Relaxed point defects in Nd3Ac5O12 (P3m1)

Each is one defect in a periodic cell, named by the atoms that it adds and removes. Nearby atoms may have rearranged, and its site needn't be the most stable one. Unless it was free, the lattice is the bulk crystal's, which may come from another functional.

One O vacancy (Ac15Nd9O35, charge +2), loosely relaxed in r2SCAN:
59
Lattice="8.0185 0 -6.2086 -4.0092 6.9442 -6.2086 4.0092 6.9442 6.2086" pbc="T T T"
O 3.993 9.433 -8.732
O 2.02 5.788 -8.501
O 5.994 5.785 -8.506
Ac 5.894 8.149 -7.871
Ac 3.974 4.649 -7.758
Ac 2.02 8.134 -7.775
O 0.077 6.92 -6.278
O 4.095 7.032 -6.274
O 5.98 10.45 -6.286
O 6.275 3.617 -5.967
O 8.022 6.641 -5.963
Nd 7.964 2.129 -4.823
Ac 4.02 2.341 -4.769
Nd 5.882 5.925 -4.823
Ac 8.036 9.234 -4.769
Ac -0.028 9.258 -4.77
Nd -2.001 5.704 -4.642
Nd 1.934 5.825 -4.643
Nd 3.991 9.266 -4.622
Nd 6.016 12.711 -4.621
O 3.946 4.746 -4.194
O -2.075 7.988 -4.193
O 4.009 11.573 -4.152
O 6.015 1.075 -4.102
O 0.001 4.63 -4.14
O 2.045 8.092 -4.091
O 5.944 8.142 -4.101
O 8.006 11.612 -4.091
O 6.17 5.714 -2.523
O 9.88 5.685 -2.52
O 0.011 2.298 -2.296
O 3.984 2.357 -2.261
O 2.014 5.807 -2.297
O -0.028 9.215 -2.258
O 4.003 9.245 -2.293
O 8.069 9.26 -2.258
O 1.997 12.746 -2.292
Ac 4.111 4.704 -1.661
Ac 10.04 7.975 -1.662
Ac 2.038 8.128 -1.552
Ac 6.033 8.072 -1.565
Ac -0.033 11.572 -1.566
Ac 2.007 1.12 -1.548
Ac 0 4.629 -1.479
Ac 4.008 11.573 -1.486
Ac 8.013 4.629 -1.284
O 6.057 3.479 -0.079
O 4.039 6.826 -0.064
O 8.004 6.899 -0.078
O 11.906 6.975 -0.064
O 5.955 10.362 -0.07
O 1.989 10.492 -0.068
O 1.756 3.621 0.231
Nd 2.19 5.833 1.389
Nd 6.03 5.797 1.587
Nd 4.078 9.302 1.566
O 2.139 8.096 2.017
O 4.08 4.67 2.109
O 5.985 8.071 2.118

One O vacancy (Ac15Nd9O35), loosely relaxed in r2SCAN:
59
Lattice="8.0185 0 -6.2086 -4.0092 6.9442 -6.2086 4.0092 6.9442 6.2086" pbc="T T T"
O 5.997 5.797 -8.552
O 1.985 5.778 -8.539
O 3.982 9.262 -8.511
Ac 4.001 4.671 -7.741
Ac 2.005 8.08 -7.737
Ac 5.971 8.095 -7.73
O 3.994 6.95 -6.361
O 6.064 3.511 -6.25
O -0.015 6.888 -6.254
O 8.004 6.874 -6.227
O 5.959 10.439 -6.245
Ac 4 2.31 -4.765
Ac 8.029 9.266 -4.751
Nd -2.012 5.805 -4.673
Nd 1.995 5.77 -4.672
Nd 6.07 5.773 -4.676
Ac 0.012 9.245 -4.725
Nd 4.021 9.263 -4.656
Nd 5.978 12.709 -4.657
Nd 7.989 2.324 -4.627
O 4.031 4.716 -4.167
O 5.956 8.064 -4.151
O 6.057 1.102 -4.139
O -0.019 4.65 -4.141
O 8.043 4.617 -4.105
O -2.078 8.082 -4.114
O 2.086 8.05 -4.142
O 4.004 11.556 -4.136
O 8.008 11.654 -4.143
O 0.02 2.336 -2.352
O 1.999 5.769 -2.355
O 6.055 5.799 -2.355
O 2.005 12.688 -2.354
O 3.993 2.319 -2.297
O 10.023 5.805 -2.3
O 4.015 9.254 -2.332
O 8.031 9.267 -2.27
O 0.013 9.235 -2.249
Ac 1.981 1.097 -1.586
Ac -0.027 4.649 -1.554
Ac 4.051 4.674 -1.583
Ac 8.031 4.634 -1.488
Ac 2.045 8.062 -1.524
Ac 6.002 8.085 -1.535
Ac 10.072 8.106 -1.522
Ac -0.004 11.59 -1.524
Ac 4.001 11.56 -1.503
O 4.035 6.937 -0.169
O 6.037 3.531 -0.034
O 8.028 6.886 -0.036
O 2.059 10.441 -0.033
O 5.958 10.445 -0.014
Nd 6.01 5.743 1.531
Nd 4.016 9.297 1.54
Nd 1.982 5.803 1.585
O 5.941 8.039 2.043
O 3.988 4.691 2.097
O 2.087 8.087 2.073
O 4.036 6.923 6.065

One O vacancy (Ac15Nd9O35, charge +1, atomic moments summing to 0.3 μB), loosely relaxed in r2SCAN:
59
Lattice="8.0185 0 -6.2086 -4.0092 6.9442 -6.2086 4.0092 6.9442 6.2086" pbc="T T T"
O 5.996 5.822 -8.557
O 1.976 5.776 -8.535
O 3.96 9.256 -8.528
Ac 3.994 4.678 -7.736
Ac 1.991 8.075 -7.719
Ac 5.968 8.121 -7.742
O 3.998 6.96 -6.363
O -0.038 6.886 -6.26
O 5.967 10.435 -6.269
O 1.937 3.509 -6.185
O 6.083 3.512 -6.241
Ac 3.975 2.314 -4.758
Nd 1.999 5.746 -4.653
Nd -2.024 5.818 -4.683
Nd 6.092 5.773 -4.693
Ac 0.058 9.207 -4.732
Nd 4.028 9.249 -4.656
Ac 8.028 9.282 -4.745
Nd 5.965 12.705 -4.655
Nd 7.937 2.294 -4.616
O 8.098 4.597 -4.177
O 4.047 4.72 -4.15
O -2.088 8.124 -4.172
O 6.033 1.103 -4.121
O -0.031 4.664 -4.112
O 2.085 8.031 -4.13
O 5.966 8.06 -4.148
O 4.001 11.543 -4.139
O 8.002 11.665 -4.136
O 6.082 5.786 -2.371
O 1.986 12.673 -2.367
O 3.961 2.33 -2.262
O 0.044 2.36 -2.306
O 2.012 5.736 -2.315
O 10.026 5.828 -2.32
O 0.025 9.228 -2.28
O 4.021 9.242 -2.332
O 8.028 9.277 -2.261
Ac 1.977 1.05 -1.594
Ac -0.062 4.685 -1.559
Ac 4.1 4.686 -1.596
Ac 8.054 4.626 -1.504
Ac 2.054 8.062 -1.51
Ac 6.012 8.086 -1.535
Ac 10.062 8.12 -1.502
Ac 3.997 11.545 -1.505
Ac -0.024 11.577 -1.54
O 4.036 6.913 -0.161
O 6.039 3.533 -0.036
O 0.002 6.878 -0.017
O 8.02 6.873 -0.033
O 2.05 10.447 -0.035
Nd 6.008 5.73 1.516
Nd 2.007 5.867 1.589
Nd 4.028 9.319 1.558
O 3.955 4.664 2.032
O 5.932 8.027 2.066
O 2.098 8.11 2.097
O 4.038 6.928 6.07

One O vacancy (Ac15Nd9O35, charge -2, atomic moments summing to 0.9 μB), loosely relaxed in r2SCAN:
59
Lattice="8.0185 0 -6.2086 -4.0092 6.9442 -6.2086 4.0092 6.9442 6.2086" pbc="T T T"
O 5.984 5.724 -8.568
O 2.006 5.797 -8.519
O 3.99 9.265 -8.522
Ac 5.978 8.035 -7.779
Ac 3.998 4.641 -7.747
Ac 2.05 8.067 -7.656
O 4.117 6.837 -6.409
O 6.069 3.474 -6.253
O -0.08 6.845 -6.273
O 7.957 6.853 -6.24
O 5.922 10.487 -6.202
Ac 7.999 9.276 -4.784
Ac 4.015 2.302 -4.717
Nd 7.991 2.356 -4.655
Nd -1.906 5.809 -4.664
Nd 6.006 5.799 -4.675
Ac 0.052 9.227 -4.666
Nd 6.032 12.755 -4.653
Nd 1.952 5.73 -4.634
Nd 4.021 9.37 -4.629
O -0.01 4.53 -4.162
O -2.122 8.098 -4.17
O 8.031 11.656 -4.165
O 6.079 1.138 -4.111
O 7.996 4.635 -4.115
O 4.023 4.683 -4.119
O 5.951 8.069 -4.136
O 4.065 11.656 -4.099
O 0.005 2.311 -2.355
O 10.012 5.794 -2.356
O 2.075 5.775 -2.326
O 6.029 5.788 -2.337
O 4.056 9.216 -2.318
O 8.016 9.247 -2.316
O 1.995 12.791 -2.302
O 4.04 2.3 -2.233
O -0.098 9.317 -2.175
Ac 0.009 4.654 -1.562
Ac 10.047 8.092 -1.551
Ac 1.987 1.173 -1.491
Ac 8.032 4.635 -1.498
Ac 4.03 4.661 -1.503
Ac 1.995 8.116 -1.548
Ac 5.997 8.069 -1.532
Ac 0.015 11.626 -1.544
Ac 3.978 11.558 -1.522
O 1.913 3.558 -0.071
O 4.031 6.943 -0.123
O 8.101 6.913 -0.069
O 5.963 10.412 -0.054
O 2.039 10.456 -0.08
O 6.089 3.595 -0.032
Nd 1.958 5.767 1.526
Nd 4.025 9.211 1.527
Nd 6.013 5.691 1.587
O 2.05 8.06 2.046
O 3.949 4.72 2.067
O 5.972 8.04 2.07
O 3.966 6.992 6.065

One O vacancy (Ac15Nd9O35, charge -4), loosely relaxed in r2SCAN:
59
Lattice="8.0185 0 -6.2086 -4.0092 6.9442 -6.2086 4.0092 6.9442 6.2086" pbc="T T T"
O 5.937 5.623 -8.598
O 1.998 5.779 -8.513
O 4.004 9.262 -8.522
Ac 3.962 4.591 -7.759
Ac 5.975 7.942 -7.848
Ac 2.064 8.043 -7.648
O 4.1 6.769 -6.429
O 6.033 3.442 -6.253
O 7.854 6.791 -6.235
O 0.001 6.852 -6.249
O 5.898 10.633 -6.148
Ac 7.963 9.3 -4.861
Ac 4.003 2.306 -4.688
Nd 7.969 2.361 -4.669
Nd -1.839 5.785 -4.68
Nd 5.994 5.795 -4.701
Nd 6.034 12.76 -4.666
Nd 1.942 5.821 -4.62
Ac 0.152 9.17 -4.591
Nd 3.954 9.417 -4.604
O 0.053 4.479 -4.224
O -2.152 8.096 -4.245
O 5.928 8.066 -4.175
O 8.018 11.658 -4.189
O 6.072 1.153 -4.068
O 7.98 4.624 -4.101
O 4.02 4.674 -4.103
O 4.066 11.722 -4.084
O 0.011 2.319 -2.385
O 6.047 5.757 -2.36
O 9.987 5.818 -2.391
O 8.024 9.233 -2.406
O 2.164 5.797 -2.284
O 4.092 9.182 -2.283
O 4.052 2.309 -2.181
O 1.992 12.875 -2.239
O -0.194 9.354 -1.925
Ac 0.04 4.693 -1.624
Ac 6.03 8.043 -1.558
Ac 10.046 8.112 -1.605
Ac 1.944 8.166 -1.615
Ac 0.024 11.663 -1.553
Ac 8.053 4.629 -1.492
Ac 4.066 4.668 -1.468
Ac 3.94 11.538 -1.537
Ac 1.98 1.219 -1.43
O 1.839 3.623 -0.083
O 8.144 6.959 -0.102
O 6.003 10.254 -0.106
O 2.032 10.543 -0.052
O 6.122 3.579 -0.007
O 4.232 6.876 -0.035
Nd 1.925 5.743 1.497
Nd 4.071 9.161 1.496
Nd 5.968 5.675 1.629
O 2.045 8.058 1.957
O 3.891 4.714 2.079
O 6.001 8.054 2.161
O 3.902 7.069 6.041

One O vacancy (Ac15Nd9O35, charge -3, atomic moments summing to 1.3 μB), loosely relaxed in r2SCAN:
59
Lattice="8.0185 0 -6.2086 -4.0092 6.9442 -6.2086 4.0092 6.9442 6.2086" pbc="T T T"
O 5.971 5.732 -8.543
O 2.008 5.81 -8.505
O 3.995 9.258 -8.507
Ac 5.998 8.041 -7.76
Ac 3.987 4.63 -7.729
Ac 2.034 8.087 -7.663
O 6.045 3.42 -6.29
O 4.118 6.846 -6.334
O -0.132 6.882 -6.28
O 6.016 10.54 -6.261
O 7.925 6.849 -6.237
Ac 8.026 9.299 -4.804
Ac 4.01 2.285 -4.736
Nd 7.997 2.355 -4.65
Nd -1.896 5.8 -4.65
Ac 0.031 9.224 -4.679
Nd 6.023 12.734 -4.65
Nd 2.014 5.846 -4.586
Nd 5.949 5.853 -4.648
Nd 3.937 9.257 -4.593
O 0.019 4.551 -4.159
O 6.085 1.125 -4.119
O 4.031 4.621 -4.116
O 7.98 4.631 -4.129
O -2.132 8.085 -4.134
O 6.008 8.123 -4.139
O 4.068 11.627 -4.108
O 8.031 11.67 -4.135
O -0.003 2.305 -2.38
O 10.006 5.792 -2.386
O 6.072 5.776 -2.328
O 8.033 9.254 -2.325
O 1.999 12.793 -2.33
O 4.031 2.298 -2.247
O 2.008 5.703 -2.236
O -0.081 9.307 -2.183
O 4.066 9.302 -2.247
Ac 2.031 8.086 -1.574
Ac 5.983 8.077 -1.564
Ac 10.047 8.087 -1.564
Ac 0.018 11.625 -1.566
Ac 1.977 1.174 -1.502
Ac -0.02 4.636 -1.543
Ac 8.049 4.625 -1.483
Ac 4.041 4.679 -1.531
Ac 3.982 11.583 -1.51
O 6.071 3.612 -0.063
O 4.051 6.936 -0.141
O 8.115 6.89 -0.064
O 5.996 10.365 -0.084
O 1.868 3.489 -0.045
O 2.033 10.54 -0.041
Nd 1.938 5.769 1.507
Nd 4.036 9.234 1.507
Nd 6.022 5.677 1.568
O 3.941 4.728 2.038
O 2.065 8.06 2.026
O 5.963 8.032 2.057
O 3.971 6.986 6.043

One O vacancy (Ac15Nd9O35, charge -1, atomic moments summing to 0.4 μB), relaxed in r2SCAN:
59
Lattice="8.0185 0 -6.2086 -4.0092 6.9442 -6.2086 4.0092 6.9442 6.2086" pbc="T T T"
O 6.03 5.772 -8.575
O 2.01 5.799 -8.526
O 3.975 9.26 -8.515
Ac 4.02 4.654 -7.758
Ac 2.028 8.069 -7.657
Ac 5.954 8.064 -7.734
O 4.094 6.846 -6.391
O 6.087 3.489 -6.25
O -0.102 6.842 -6.276
O 7.992 6.868 -6.225
O 5.94 10.43 -6.231
Ac 7.998 9.257 -4.754
Ac 4.021 2.287 -4.727
Nd 1.988 5.654 -4.679
Nd -1.977 5.794 -4.688
Nd 6.018 5.79 -4.664
Ac 0.01 9.308 -4.705
Nd 6.035 12.75 -4.657
Nd 8.005 2.345 -4.635
Nd 4.024 9.354 -4.615
O 6.091 1.13 -4.127
O -0.02 4.605 -4.132
O 8.005 4.626 -4.108
O 4.028 4.68 -4.124
O -2.085 8.08 -4.148
O 5.953 8.058 -4.122
O 4.076 11.639 -4.127
O 8.03 11.644 -4.148
O 1.986 5.852 -2.399
O 0.008 2.326 -2.338
O 4.033 2.307 -2.251
O 6.024 5.786 -2.335
O 10.012 5.787 -2.335
O -0.07 9.214 -2.253
O 4.08 9.221 -2.312
O 8.03 9.246 -2.284
O 1.99 12.781 -2.32
Ac 0.018 11.589 -1.572
Ac 1.991 1.153 -1.509
Ac 0.003 4.646 -1.523
Ac 8.02 4.633 -1.487
Ac 4.002 4.683 -1.535
Ac 2.039 8.146 -1.502
Ac 6.01 8.064 -1.513
Ac 10.063 8.082 -1.534
Ac 3.981 11.569 -1.542
O 1.966 3.567 -0.062
O 6.021 3.601 -0.054
O 8.078 6.899 -0.054
O 3.997 6.951 -0.15
O 2.04 10.449 -0.062
O 5.969 10.457 -0.024
Nd 1.953 5.789 1.543
Nd 6.019 5.694 1.574
Nd 4.023 9.254 1.551
O 3.94 4.738 2.07
O 5.957 8.048 2.054
O 2.067 8.073 2.069
O 4.003 6.933 6.075
